Relaxed surfaces of Ba2PbO4 (I4/mmm)

Miller indices refer to the conventional cell with roughly a = 4.3 Å, c = 13.3 Å. A slab's termination, or an adsorbate's site, needn't be the most stable one. Unless it was free, the lattice is the bulk crystal's, which may come from another functional.

A (001) slab (4 Ba, 8 O and 2 Pb atoms), relaxed in r2SCAN+rVV10:
14
Lattice="4.3117 0 0 0 4.3117 0 0 0 26.7311" pbc="T T F"
O 0 0 7.927
Ba 2.156 2.156 8.172
Pb 0 0 10.048
O 2.156 0 10.048
O 0 2.156 10.048
Ba 2.156 2.156 11.981
O 0 0 12.209
O 2.156 2.156 14.523
Ba 0 0 14.75
O 2.156 0 16.683
O 0 2.156 16.683
Pb 2.156 2.156 16.683
Ba 0 0 18.559
O 2.156 2.156 18.804

A (001) slab with Ba4O8 beyond the crystal's formula (8 Ba, 16 O and 2 Pb atoms), relaxed in r2SCAN+rVV10:
26
Lattice="4.3117 0 0 0 8.6233 0 0 0 29.0374" pbc="T T F"
Ba 1.707 2.157 9.907
Ba 2.605 6.469 9.907
O 3.756 0.494 9.98
O 3.756 3.82 9.978
O 0.555 4.806 9.98
O 0.556 8.132 9.978
O 1.966 2.157 12.366
O 2.346 6.468 12.366
Ba 0.001 0 12.583
Ba 4.311 4.312 12.583
O 2.156 0 14.519
Pb 2.095 2.156 14.519
O 4.239 2.156 14.519
O 2.156 4.312 14.519
O 0.073 6.467 14.519
Pb 2.217 6.467 14.519
Ba 4.311 0 16.454
Ba 0.001 4.312 16.454
O 1.966 2.155 16.672
O 2.346 6.467 16.672
O 3.756 0.492 19.059
Ba 1.707 2.155 19.131
O 3.756 3.818 19.058
O 0.556 4.803 19.059
Ba 2.605 6.466 19.131
O 0.555 8.129 19.058

A (001) slab with Ba4O8 beyond the crystal's formula (8 Ba, 16 O and 2 Pb atoms), relaxed in r2SCAN+rVV10:
26
Lattice="4.3117 0 0 0 8.6233 0 0 0 29.0374" pbc="T T F"
O 3.549 0.166 8.845
Ba 2.028 2.073 9.821
Ba 2.795 6.419 9.821
O 3.95 3.843 9.943
O 0.708 4.87 9.963
O 4.104 0.176 10.222
O 2.457 6.486 12.339
O 2.177 2.147 12.374
Ba 0.188 4.288 12.554
Ba 0.136 0.021 12.659
O 2.322 0 14.518
O 0.109 2.156 14.534
Pb 2.273 2.168 14.538
O 2.322 4.312 14.519
O 0.223 6.467 14.503
Pb 2.37 6.456 14.5
Ba 0.196 8.602 16.378
Ba 0.144 4.335 16.483
O 2.186 2.137 16.699
O 2.466 6.477 16.664
O 0.539 8.447 18.815
O 3.935 3.753 19.074
O 0.694 4.78 19.094
Ba 1.848 2.205 19.216
Ba 2.615 6.551 19.217
O 1.093 8.457 20.193

A (001) slab with Pb2 beyond the crystal's formula (8 Ba, 16 O and 6 Pb atoms), relaxed in r2SCAN+rVV10:
30
Lattice="4.3117 0 0 0 8.6233 0 0 0 29.0374" pbc="T T F"
Pb 0 4.319 7.787
Pb 0 8.567 7.813
O 2.156 4.113 7.921
O 0 6.501 8.329
Ba 2.156 6.181 9.805
O 0 0.426 9.933
Ba 2.156 2.253 9.897
O 0 4.099 10.08
O 2.156 2.244 12.388
O 2.156 6.387 12.356
Ba 0 0.008 12.55
Ba 0 4.293 12.634
O 2.156 8.622 14.372
O 0 2.156 14.519
Pb 2.156 2.156 14.519
O 0 6.467 14.519
Pb 2.156 6.467 14.519
O 2.156 4.313 14.665
Ba 0 0.019 16.404
Ba 0 4.303 16.487
O 2.156 2.067 16.649
O 2.156 6.548 16.681
O 0 0.213 18.957
Ba 2.156 2.058 19.14
O 0 3.886 19.105
Ba 2.156 6.754 19.233
O 0 6.434 20.708
O 2.156 0.199 21.117
Pb 0 4.368 21.224
Pb 0 8.616 21.251

A (001) slab with Pb2 beyond the crystal's formula (8 Ba, 16 O and 6 Pb atoms, net moment 0.9 μB), relaxed in r2SCAN+rVV10:
30
Lattice="4.3117 0 0 0 8.6233 0 0 0 29.0374" pbc="T T F"
Pb 0 4.371 7.639
Pb 0 8.607 7.798
O 2.156 4.091 8.085
O 0 6.546 8.254
Ba 2.156 6.125 9.796
O 0 0.434 9.904
Ba 2.156 2.28 9.904
O 0 4.145 10.036
O 2.156 2.289 12.392
O 2.156 6.353 12.356
Ba 0 0.001 12.545
Ba 0 4.296 12.615
O 2.156 8.621 14.317
O 0 2.156 14.519
Pb 2.156 2.156 14.519
O 0 6.467 14.519
Pb 2.156 6.467 14.519
O 2.156 4.314 14.72
Ba 0 0.016 16.423
Ba 0 4.311 16.492
O 2.156 2.023 16.645
O 2.156 6.582 16.682
O 0 0.167 19.002
Ba 2.156 2.031 19.134
O 0 3.878 19.133
Ba 2.156 6.81 19.242
O 0 6.389 20.783
O 2.156 0.221 20.953
Pb 0 4.328 21.239
Pb 0 8.564 21.398

A (001) slab with O4 beyond the crystal's formula (8 Ba, 20 O and 4 Pb atoms), relaxed in r2SCAN+rVV10:
32
Lattice="4.3117 0 0 0 8.6233 0 0 0 31.3437" pbc="T T F"
O 1.323 2.265 9.392
O 1.321 5.825 9.394
Ba 3.643 4.045 9.874
O 2.323 1.562 10.18
O 2.323 6.532 10.178
Ba 0.247 8.362 10.266
O 2.224 4.047 12.147
O 0.005 1.795 12.315
O 0.005 6.294 12.318
Pb 2.15 1.905 12.412
Pb 2.15 6.189 12.408
O 2.14 8.357 12.495
Ba 0.006 4.063 14.225
Ba 4.297 8.34 14.247
O 2.166 2.035 14.545
O 2.165 6.063 14.545
O 4.303 4.177 16.799
O 4.301 8.206 16.798
Ba 2.17 1.901 17.096
Ba 2.15 6.177 17.118
O 0.016 1.883 18.848
Pb 0.006 4.052 18.936
Pb 0.005 8.335 18.931
O 2.151 3.946 19.025
O 2.151 8.445 19.029
O 4.244 6.193 19.196
Ba 1.909 1.878 21.078
O 4.144 0.055 21.164
O 4.145 3.709 21.166
Ba 2.825 6.195 21.47
O 0.834 4.415 21.95
O 0.833 7.975 21.952
